Relaxed structures from a DFT study of TiCl4 adsorbed on TiN(111), with a full layer of NH in the places of the next N

They can include metastable forms and reference structures, such as a clean host or a free molecule. Learned potentials proposed many of the starting structures, and made any amorphous part.

A slab (Cl4H12N48O12Ti49), relaxed in r2SCAN+rVV10 with the first 48 atoms held:
125
Lattice="10.3475 0 0 -5.1737 8.9612 0 0 0 31" pbc="T T F"
O 1.725 0 5
O 6.898 0 5
O -0.862 1.494 5
O 4.311 1.494 5
O 1.725 2.987 5
O 6.898 2.987 5
O -0.862 4.481 5
O 4.311 4.481 5
O -3.449 5.974 5
O 1.725 5.974 5
O -0.862 7.468 5
O 4.311 7.468 5
Ti 3.449 0 5.95
Ti 8.623 0 5.95
Ti 0.862 1.494 5.95
Ti 6.036 1.494 5.95
Ti -1.725 2.987 5.95
Ti 3.449 2.987 5.95
Ti 0.862 4.481 5.95
Ti 6.036 4.481 5.95
Ti -1.725 5.974 5.95
Ti 3.449 5.974 5.95
Ti -4.311 7.468 5.95
Ti 0.862 7.468 5.95
N 0 0 7.17
N 5.174 0 7.17
N 2.587 1.494 7.17
N 7.761 1.494 7.17
N 0 2.987 7.17
N 5.174 2.987 7.17
N -2.587 4.481 7.17
N 2.587 4.481 7.17
N 0 5.974 7.17
N 5.174 5.974 7.17
N -2.587 7.468 7.17
N 2.587 7.468 7.17
Ti 1.725 0 8.389
Ti 6.898 0 8.389
Ti -0.862 1.494 8.389
Ti 4.311 1.494 8.389
Ti 1.725 2.987 8.389
Ti 6.898 2.987 8.389
Ti -0.862 4.481 8.389
Ti 4.311 4.481 8.389
Ti -3.449 5.974 8.389
Ti 1.725 5.974 8.389
Ti -0.862 7.468 8.389
Ti 4.311 7.468 8.389
N 3.45 0.001 9.61
N 8.623 0.001 9.61
N 0.863 1.494 9.61
N 6.037 1.495 9.61
N -1.724 2.987 9.61
N 3.449 2.988 9.611
N 0.863 4.481 9.61
N 6.036 4.481 9.61
N -1.724 5.975 9.609
N 3.449 5.975 9.61
N -4.312 7.468 9.61
N 0.863 7.469 9.61
Ti 0 0.002 10.833
Ti 5.175 0.004 10.832
Ti 2.587 1.495 10.833
Ti 7.761 1.494 10.833
Ti 0.003 2.987 10.832
Ti 5.175 2.988 10.833
Ti -2.586 4.483 10.829
Ti 2.587 4.483 10.834
Ti 0 5.975 10.829
Ti 5.172 5.975 10.832
Ti -2.585 7.468 10.829
Ti 2.589 7.469 10.833
N 1.725 0.002 12.049
N 6.898 2.987 12.049
N -0.862 4.483 12.047
N -3.448 5.974 12.047
N 1.726 5.975 12.049
N -0.863 7.468 12.047
N 6.899 0.002 12.052
N -0.862 1.494 12.052
N 4.312 1.495 12.052
N 1.725 2.987 12.052
N 4.311 4.482 12.052
N 4.311 7.469 12.052
Ti 3.452 0.004 13.287
Ti 8.626 0.005 13.294
Ti 0.862 1.501 13.297
Ti 6.038 1.495 13.296
Ti -1.724 2.992 13.282
Ti 3.451 2.992 13.29
Ti 0.864 4.486 13.288
Ti 6.039 4.486 13.289
Ti -1.722 5.979 13.295
Ti 3.455 5.98 13.297
Ti -4.308 7.474 13.281
Ti 0.865 7.471 13.282
N 5.174 0.001 14.346
N -0.001 2.99 14.348
N -2.589 4.484 14.345
N 0.001 5.973 14.346
N 5.175 5.976 14.348
N -2.583 7.471 14.343
N 0.003 0 14.355
N 2.587 1.494 14.354
N 7.761 1.497 14.354
N 5.175 2.989 14.354
N 2.586 4.483 14.354
N 2.585 7.468 14.355
H 2.586 1.469 15.369
H 7.766 1.509 15.37
H -0.038 3.021 15.363
H 5.181 2.988 15.369
H -2.567 4.456 15.361
H 2.568 4.479 15.369
H 0.001 5.994 15.362
H 5.222 5.979 15.363
H -2.622 7.458 15.359
H 2.555 7.459 15.37
H -0.025 8.904 15.36
H 5.186 8.93 15.37
Cl -1.265 4.01 17.563
Cl -3.732 6.653 17.562
Cl -0.212 7.46 17.564
Ti -1.739 6.041 18.353
Cl -1.744 6.045 20.541

A slab (Cl4H12N48O12Ti49), relaxed in r2SCAN+rVV10 with the first 48 atoms held:
125
Lattice="10.3475 0 0 -5.1737 8.9612 0 0 0 31" pbc="T T F"
O 1.725 0 5
O 6.898 0 5
O -0.862 1.494 5
O 4.311 1.494 5
O 1.725 2.987 5
O 6.898 2.987 5
O -0.862 4.481 5
O 4.311 4.481 5
O -3.449 5.974 5
O 1.725 5.974 5
O -0.862 7.468 5
O 4.311 7.468 5
Ti 3.449 0 5.95
Ti 8.623 0 5.95
Ti 0.862 1.494 5.95
Ti 6.036 1.494 5.95
Ti -1.725 2.987 5.95
Ti 3.449 2.987 5.95
Ti 0.862 4.481 5.95
Ti 6.036 4.481 5.95
Ti -1.725 5.974 5.95
Ti 3.449 5.974 5.95
Ti -4.311 7.468 5.95
Ti 0.862 7.468 5.95
N 0 0 7.17
N 5.174 0 7.17
N 2.587 1.494 7.17
N 7.761 1.494 7.17
N 0 2.987 7.17
N 5.174 2.987 7.17
N -2.587 4.481 7.17
N 2.587 4.481 7.17
N 0 5.974 7.17
N 5.174 5.974 7.17
N -2.587 7.468 7.17
N 2.587 7.468 7.17
Ti 1.725 0 8.389
Ti 6.898 0 8.389
Ti -0.862 1.494 8.389
Ti 4.311 1.494 8.389
Ti 1.725 2.987 8.389
Ti 6.898 2.987 8.389
Ti -0.862 4.481 8.389
Ti 4.311 4.481 8.389
Ti -3.449 5.974 8.389
Ti 1.725 5.974 8.389
Ti -0.862 7.468 8.389
Ti 4.311 7.468 8.389
N 3.45 0 9.61
N 8.623 0 9.611
N 0.862 1.494 9.609
N 6.036 1.494 9.611
N -1.725 2.987 9.61
N 3.449 2.988 9.609
N 0.862 4.481 9.609
N 6.036 4.481 9.611
N -1.725 5.974 9.611
N 3.45 5.975 9.61
N -4.311 7.468 9.611
N 0.863 7.468 9.61
Ti 0 0.001 10.832
Ti 5.175 0 10.833
Ti 2.587 1.494 10.829
Ti 7.76 1.495 10.833
Ti 0 2.988 10.829
Ti 5.174 2.988 10.832
Ti -2.588 4.481 10.833
Ti 2.587 4.482 10.829
Ti 0 5.976 10.832
Ti 5.175 5.977 10.833
Ti -2.586 7.467 10.833
Ti 2.588 7.469 10.833
N 1.724 -0.001 12.049
N -0.863 1.493 12.048
N 4.312 1.494 12.049
N 1.725 2.987 12.046
N -0.863 4.482 12.049
N 4.313 4.481 12.049
N 1.725 5.975 12.049
N 6.898 0 12.053
N 6.898 2.988 12.052
N -3.449 5.975 12.053
N -0.862 7.468 12.052
N 4.312 7.468 12.052
Ti 3.45 0.007 13.287
Ti 8.626 0.002 13.292
Ti 0.865 1.499 13.285
Ti 6.039 1.499 13.293
Ti -1.719 2.991 13.288
Ti 3.45 2.991 13.286
Ti 0.865 4.484 13.286
Ti 6.04 4.482 13.294
Ti -1.721 5.98 13.294
Ti 3.45 5.976 13.288
Ti -4.312 7.472 13.295
Ti 0.862 7.471 13.293
N 0 0.001 14.348
N 2.589 1.496 14.344
N 0.001 2.985 14.344
N 5.174 2.987 14.348
N 2.584 4.481 14.345
N 0 5.974 14.35
N 5.173 0.002 14.353
N 7.763 1.494 14.353
N -2.583 4.481 14.354
N 5.172 5.972 14.355
N -2.588 7.471 14.354
N 2.586 7.467 14.353
H 0.024 0.04 15.364
H 5.154 0 15.368
H 2.561 1.476 15.36
H 7.768 1.494 15.368
H -0.002 3 15.361
H 5.114 2.982 15.363
H -2.573 4.468 15.37
H 2.597 4.461 15.361
H 0.02 5.918 15.364
H 5.156 5.954 15.37
H 2.584 7.447 15.368
H -2.594 7.479 15.37
Cl 1.171 0.941 17.57
Cl 3.761 3.459 17.569
Cl 0.293 4.444 17.57
Ti 1.742 2.946 18.358
Cl 1.736 2.949 20.546

A slab (Cl4H12N48O12Ti49), relaxed in r2SCAN+rVV10 with the first 48 atoms held:
125
Lattice="10.3475 0 0 -5.1737 8.9612 0 0 0 31" pbc="T T F"
O 1.725 0 5
O 6.898 0 5
O -0.862 1.494 5
O 4.311 1.494 5
O 1.725 2.987 5
O 6.898 2.987 5
O -0.862 4.481 5
O 4.311 4.481 5
O -3.449 5.974 5
O 1.725 5.974 5
O -0.862 7.468 5
O 4.311 7.468 5
Ti 3.449 0 5.95
Ti 8.623 0 5.95
Ti 0.862 1.494 5.95
Ti 6.036 1.494 5.95
Ti -1.725 2.987 5.95
Ti 3.449 2.987 5.95
Ti 0.862 4.481 5.95
Ti 6.036 4.481 5.95
Ti -1.725 5.974 5.95
Ti 3.449 5.974 5.95
Ti -4.311 7.468 5.95
Ti 0.862 7.468 5.95
N 0 0 7.17
N 5.174 0 7.17
N 2.587 1.494 7.17
N 7.761 1.494 7.17
N 0 2.987 7.17
N 5.174 2.987 7.17
N -2.587 4.481 7.17
N 2.587 4.481 7.17
N 0 5.974 7.17
N 5.174 5.974 7.17
N -2.587 7.468 7.17
N 2.587 7.468 7.17
Ti 1.725 0 8.389
Ti 6.898 0 8.389
Ti -0.862 1.494 8.389
Ti 4.311 1.494 8.389
Ti 1.725 2.987 8.389
Ti 6.898 2.987 8.389
Ti -0.862 4.481 8.389
Ti 4.311 4.481 8.389
Ti -3.449 5.974 8.389
Ti 1.725 5.974 8.389
Ti -0.862 7.468 8.389
Ti 4.311 7.468 8.389
N 3.449 0 9.61
N 8.623 0.001 9.61
N 0.863 1.494 9.611
N 6.036 1.494 9.61
N -1.724 2.988 9.61
N 3.45 2.987 9.61
N 0.863 4.481 9.61
N 6.036 4.481 9.611
N -1.725 5.974 9.61
N 3.45 5.974 9.61
N -4.312 7.468 9.61
N 0.863 7.468 9.609
Ti 0.001 0.001 10.833
Ti 5.175 0 10.83
Ti 2.588 1.495 10.833
Ti 7.763 1.496 10.832
Ti 0.001 2.988 10.833
Ti 5.174 2.988 10.833
Ti -2.586 4.481 10.833
Ti 2.589 4.48 10.832
Ti 0.001 5.976 10.83
Ti 5.175 5.975 10.833
Ti -2.588 7.469 10.832
Ti 2.587 7.469 10.83
N 6.898 -0.001 12.048
N 4.312 1.494 12.049
N -0.862 4.481 12.049
N 1.724 5.976 12.048
N -0.861 7.468 12.048
N 4.312 7.468 12.049
N 1.724 0.001 12.051
N -0.862 1.495 12.051
N 1.725 2.987 12.052
N 6.899 2.988 12.051
N 4.312 4.481 12.052
N -3.45 5.975 12.051
Ti 3.453 0.004 13.285
Ti 8.625 0.003 13.286
Ti 0.865 1.498 13.292
Ti 6.038 1.497 13.285
Ti -1.723 2.989 13.295
Ti 3.45 2.994 13.295
Ti 0.864 4.486 13.285
Ti 6.039 4.485 13.292
Ti -1.721 5.978 13.286
Ti 3.451 5.979 13.285
Ti -4.306 7.472 13.295
Ti 0.865 7.472 13.296
N 5.174 0.001 14.349
N 7.761 1.495 14.344
N 2.588 4.481 14.344
N 0.001 5.975 14.349
N -2.587 7.469 14.344
N 2.588 7.469 14.349
N -0.001 0 14.354
N 2.589 1.494 14.354
N 0.001 2.99 14.354
N 5.175 2.987 14.354
N -2.585 4.482 14.354
N 5.173 5.976 14.354
H 7.732 1.443 15.358
H 2.595 1.47 15.369
H 0.004 2.999 15.369
H 5.178 2.961 15.369
H -2.579 4.489 15.369
H 2.557 4.518 15.359
H -0.005 5.965 15.365
H 5.15 5.97 15.369
H -2.541 7.46 15.359
H 2.584 7.459 15.365
H -0.004 8.956 15.365
H 5.15 8.951 15.369
Cl 7.052 0.305 17.565
Cl 1.9 5.664 17.566
Cl -1.23 7.449 17.567
Ti 0.85 7.459 18.363
Cl 0.851 7.46 20.552

A slab (Cl4H12N48O12Ti49, net moment 0.7 μB), relaxed in r2SCAN+rVV10 with the first 48 atoms held:
125
Lattice="10.3475 0 0 -5.1737 8.9612 0 0 0 31" pbc="T T F"
O 1.725 0 5
O 6.898 0 5
O -0.862 1.494 5
O 4.311 1.494 5
O 1.725 2.987 5
O 6.898 2.987 5
O -0.862 4.481 5
O 4.311 4.481 5
O -3.449 5.974 5
O 1.725 5.974 5
O -0.862 7.468 5
O 4.311 7.468 5
Ti 3.449 0 5.95
Ti 8.623 0 5.95
Ti 0.862 1.494 5.95
Ti 6.036 1.494 5.95
Ti -1.725 2.987 5.95
Ti 3.449 2.987 5.95
Ti 0.862 4.481 5.95
Ti 6.036 4.481 5.95
Ti -1.725 5.974 5.95
Ti 3.449 5.974 5.95
Ti -4.311 7.468 5.95
Ti 0.862 7.468 5.95
N 0 0 7.17
N 5.174 0 7.17
N 2.587 1.494 7.17
N 7.761 1.494 7.17
N 0 2.987 7.17
N 5.174 2.987 7.17
N -2.587 4.481 7.17
N 2.587 4.481 7.17
N 0 5.974 7.17
N 5.174 5.974 7.17
N -2.587 7.468 7.17
N 2.587 7.468 7.17
Ti 1.725 0 8.389
Ti 6.898 0 8.389
Ti -0.862 1.494 8.389
Ti 4.311 1.494 8.389
Ti 1.725 2.987 8.389
Ti 6.898 2.987 8.389
Ti -0.862 4.481 8.389
Ti 4.311 4.481 8.389
Ti -3.449 5.974 8.389
Ti 1.725 5.974 8.389
Ti -0.862 7.468 8.389
Ti 4.311 7.468 8.389
N 3.45 0 9.61
N 8.622 0.001 9.608
N 0.863 1.495 9.608
N 6.035 1.494 9.611
N -1.725 2.988 9.61
N 3.45 2.988 9.611
N 0.863 4.482 9.611
N 6.037 4.48 9.611
N -1.724 5.974 9.611
N 3.449 5.974 9.61
N -4.311 7.467 9.608
N 0.862 7.468 9.611
Ti 0.001 0.001 10.822
Ti 5.173 0.001 10.834
Ti 2.588 1.495 10.829
Ti 7.76 1.495 10.83
Ti 0.001 2.989 10.829
Ti 5.174 2.989 10.834
Ti -2.585 4.48 10.835
Ti 2.589 4.484 10.834
Ti 0.001 5.975 10.835
Ti 5.175 5.974 10.829
Ti -2.585 7.468 10.829
Ti 2.586 7.469 10.829
N 1.726 0.001 12.043
N 6.897 0 12.048
N -0.863 1.496 12.043
N 1.725 2.989 12.047
N -3.448 5.973 12.048
N 4.311 7.467 12.043
N 4.312 1.494 12.053
N 6.899 2.988 12.054
N -0.862 4.481 12.053
N 4.311 4.481 12.054
N 1.725 5.974 12.054
N -0.862 7.469 12.053
Ti 3.454 0.005 13.299
Ti 8.628 0.005 13.277
Ti 0.863 1.495 13.279
Ti 6.045 1.5 13.296
Ti -1.723 2.994 13.299
Ti 3.45 2.985 13.295
Ti 0.86 4.481 13.296
Ti 6.034 4.49 13.296
Ti -1.724 5.986 13.296
Ti 3.45 5.976 13.299
Ti -4.31 7.474 13.277
Ti 0.871 7.471 13.296
N 0 0.002 14.332
N 2.586 1.491 14.345
N 7.764 1.495 14.346
N -0.001 2.985 14.346
N 5.173 5.979 14.347
N -2.588 7.472 14.345
N 2.591 7.469 14.347
N 5.18 0.001 14.354
N 5.174 2.988 14.353
N -2.589 4.487 14.355
N 2.584 4.476 14.354
N 0.001 5.975 14.353
H 5.163 8.947 15.348
H 7.809 1.421 15.361
H 2.502 1.481 15.36
H 0.033 2.907 15.361
H 5.167 2.98 15.368
H 2.576 4.46 15.37
H 7.754 4.482 15.37
H -0.005 5.966 15.368
H 5.202 6.041 15.363
H -2.675 7.474 15.36
H 2.631 7.524 15.363
H 0.003 8.955 15.37
Cl 8.31 0.032 17.498
Cl 1.101 1.876 17.47
Cl -4.102 7.199 17.498
Ti 0.056 0.069 18.335
Cl 0.135 0.216 20.525

A slab (Cl4H12N48O12Ti49, net moment 0.5 μB), relaxed in rev-vdW-DF2 with the first 48 atoms held:
125
Lattice="10.362 0 0 -5.181 8.9737 0 0 0 31.0434" pbc="T T F"
O 1.727 0 5.007
O 6.908 0 5.007
O -0.863 1.496 5.007
O 4.317 1.496 5.007
O 1.727 2.991 5.007
O 6.908 2.991 5.007
O -0.863 4.487 5.007
O 4.317 4.487 5.007
O -3.454 5.982 5.007
O 1.727 5.982 5.007
O -0.863 7.479 5.007
O 4.317 7.479 5.007
Ti 3.454 0 5.958
Ti 8.635 0 5.958
Ti 0.863 1.496 5.958
Ti 6.045 1.496 5.958
Ti -1.727 2.991 5.958
Ti 3.454 2.991 5.958
Ti 0.863 4.487 5.958
Ti 6.045 4.487 5.958
Ti -1.727 5.982 5.958
Ti 3.454 5.982 5.958
Ti -4.317 7.479 5.958
Ti 0.863 7.479 5.958
N 0 0 7.18
N 5.181 0 7.18
N 2.591 1.496 7.18
N 7.772 1.496 7.18
N 0 2.991 7.18
N 5.181 2.991 7.18
N -2.591 4.487 7.18
N 2.591 4.487 7.18
N 0 5.982 7.18
N 5.181 5.982 7.18
N -2.591 7.479 7.18
N 2.591 7.479 7.18
Ti 1.727 0 8.401
Ti 6.908 0 8.401
Ti -0.863 1.496 8.401
Ti 4.317 1.496 8.401
Ti 1.727 2.991 8.401
Ti 6.908 2.991 8.401
Ti -0.863 4.487 8.401
Ti 4.317 4.487 8.401
Ti -3.454 5.982 8.401
Ti 1.727 5.982 8.401
Ti -0.863 7.479 8.401
Ti 4.317 7.479 8.401
N 3.455 0.001 9.623
N 8.634 0.001 9.622
N 0.865 1.497 9.621
N 6.044 1.496 9.624
N -1.727 2.993 9.623
N 3.455 2.993 9.624
N 0.864 4.488 9.624
N 6.045 4.487 9.624
N -1.726 5.983 9.624
N 3.454 5.983 9.623
N -4.317 7.478 9.621
N 0.863 7.479 9.624
Ti 0.001 0.002 10.84
Ti 2.592 1.498 10.846
Ti 7.772 1.498 10.846
Ti 0.001 2.994 10.846
Ti 2.593 4.491 10.85
Ti 5.182 5.984 10.846
Ti -2.589 7.479 10.846
Ti 2.591 7.48 10.846
Ti 5.18 0.002 10.851
Ti 5.182 2.993 10.85
Ti -2.588 4.487 10.851
Ti 0.001 5.985 10.85
N 1.73 0.001 12.06
N 6.907 0.001 12.065
N -0.863 1.498 12.06
N 4.318 1.497 12.069
N 1.729 2.994 12.064
N 6.909 2.993 12.069
N -0.863 4.488 12.069
N 4.318 4.488 12.069
N -3.453 5.982 12.065
N 1.728 5.983 12.069
N -0.863 7.479 12.069
N 4.317 7.478 12.06
Ti 3.458 0.004 13.31
Ti 8.64 0.004 13.291
Ti 0.864 1.497 13.291
Ti 6.053 1.501 13.31
Ti -1.725 2.997 13.31
Ti 3.455 2.99 13.309
Ti 0.862 4.487 13.309
Ti 6.043 4.496 13.309
Ti -1.726 5.992 13.309
Ti 3.456 5.985 13.311
Ti -4.316 7.484 13.29
Ti 0.872 7.481 13.309
N 0.001 0.002 14.361
N 5.187 0.002 14.381
N 2.59 1.494 14.374
N 7.775 1.497 14.374
N -0.001 2.99 14.374
N 5.182 2.993 14.38
N -2.592 4.492 14.381
N 2.589 4.484 14.381
N 0.001 5.984 14.38
N 5.181 5.987 14.375
N -2.591 7.482 14.374
N 2.595 7.48 14.375
H 7.81 1.44 15.398
H 2.523 1.485 15.398
H 0.026 2.927 15.398
H 5.178 2.986 15.404
H 2.585 4.477 15.406
H 7.767 4.484 15.406
H -0.003 5.977 15.404
H 5.205 6.037 15.399
H -2.657 7.483 15.398
H 2.627 7.526 15.4
H 0 8.969 15.406
H 5.175 8.963 15.385
Cl 8.302 0.031 17.599
Cl 1.075 1.847 17.596
Cl -4.11 7.197 17.597
Ti 0.031 0.036 18.408
Cl 0.038 0.041 20.606

A slab (Cl4H12N48O12Ti49, net moment 0.6 μB), relaxed in vdW-DF2 with the first 48 atoms held:
125
Lattice="10.6041 0 0 -5.3021 9.1834 0 0 0 31.7688" pbc="T T F"
O 1.768 0 5.124
O 7.069 0 5.124
O -0.883 1.531 5.124
O 4.418 1.531 5.124
O 1.768 3.061 5.124
O 7.069 3.061 5.124
O -0.883 4.592 5.124
O 4.418 4.592 5.124
O -3.535 6.122 5.124
O 1.768 6.122 5.124
O -0.883 7.653 5.124
O 4.418 7.653 5.124
Ti 3.534 0 6.098
Ti 8.837 0 6.098
Ti 0.883 1.531 6.098
Ti 6.186 1.531 6.098
Ti -1.768 3.061 6.098
Ti 3.534 3.061 6.098
Ti 0.883 4.592 6.098
Ti 6.186 4.592 6.098
Ti -1.768 6.122 6.098
Ti 3.534 6.122 6.098
Ti -4.418 7.653 6.098
Ti 0.883 7.653 6.098
N 0 0 7.348
N 5.302 0 7.348
N 2.651 1.531 7.348
N 7.953 1.531 7.348
N 0 3.061 7.348
N 5.302 3.061 7.348
N -2.651 4.592 7.348
N 2.651 4.592 7.348
N 0 6.122 7.348
N 5.302 6.122 7.348
N -2.651 7.653 7.348
N 2.651 7.653 7.348
Ti 1.768 0 8.597
Ti 7.069 0 8.597
Ti -0.883 1.531 8.597
Ti 4.418 1.531 8.597
Ti 1.768 3.061 8.597
Ti 7.069 3.061 8.597
Ti -0.883 4.592 8.597
Ti 4.418 4.592 8.597
Ti -3.535 6.122 8.597
Ti 1.768 6.122 8.597
Ti -0.883 7.653 8.597
Ti 4.418 7.653 8.597
N 3.536 0.001 9.847
N 8.836 0.001 9.845
N 0.884 1.532 9.845
N 6.185 1.531 9.848
N -1.767 3.062 9.847
N 3.535 3.062 9.848
N 0.884 4.593 9.848
N 6.186 4.591 9.848
N -1.767 6.122 9.848
N 3.535 6.122 9.847
N -4.418 7.652 9.845
N 0.883 7.653 9.848
Ti 0.001 0.002 11.09
Ti 5.301 0.002 11.104
Ti 2.652 1.532 11.098
Ti 7.953 1.532 11.098
Ti 0.001 3.064 11.098
Ti 5.303 3.063 11.102
Ti -2.65 4.592 11.104
Ti 2.653 4.595 11.103
Ti 0.001 6.124 11.102
Ti 5.303 6.123 11.098
Ti -2.649 7.654 11.098
Ti 2.651 7.654 11.098
N 1.769 0.001 12.338
N 7.068 0 12.343
N -0.884 1.533 12.338
N 4.418 1.531 12.348
N 1.768 3.063 12.343
N 7.07 3.062 12.348
N -0.884 4.592 12.348
N 4.418 4.592 12.348
N -3.534 6.121 12.343
N 1.768 6.123 12.348
N -0.884 7.654 12.348
N 4.417 7.652 12.338
Ti 3.539 0.004 13.63
Ti 8.841 0.004 13.606
Ti 0.884 1.532 13.606
Ti 6.194 1.536 13.625
Ti -1.766 3.067 13.629
Ti 3.535 3.059 13.625
Ti 0.881 4.591 13.625
Ti 6.183 4.6 13.625
Ti -1.767 6.132 13.625
Ti 3.535 6.124 13.629
Ti -4.418 7.658 13.605
Ti 0.892 7.655 13.625
N 0 0.001 14.669
N 5.307 0.001 14.694
N 2.649 1.528 14.687
N 7.957 1.531 14.686
N -0.001 3.059 14.686
N 5.302 3.062 14.693
N -2.653 4.596 14.694
N 2.649 4.588 14.694
N 0 6.123 14.693
N 5.301 6.126 14.686
N -2.653 7.656 14.687
N 2.655 7.654 14.687
H 2.591 1.524 15.707
H 7.983 1.48 15.706
H 0.023 3.006 15.706
H 5.3 3.058 15.713
H 2.645 4.582 15.714
H 7.948 4.594 15.715
H -0.002 6.119 15.713
H 5.324 6.171 15.706
H -2.711 7.654 15.707
H 2.68 7.697 15.707
H 0.006 9.18 15.715
H 5.303 9.178 15.688
Cl 8.441 0.007 17.969
Cl 1.035 1.85 17.97
Cl 6.335 7.351 17.97
Ti 10.57 0.009 18.797
Cl 10.559 0.014 21.029
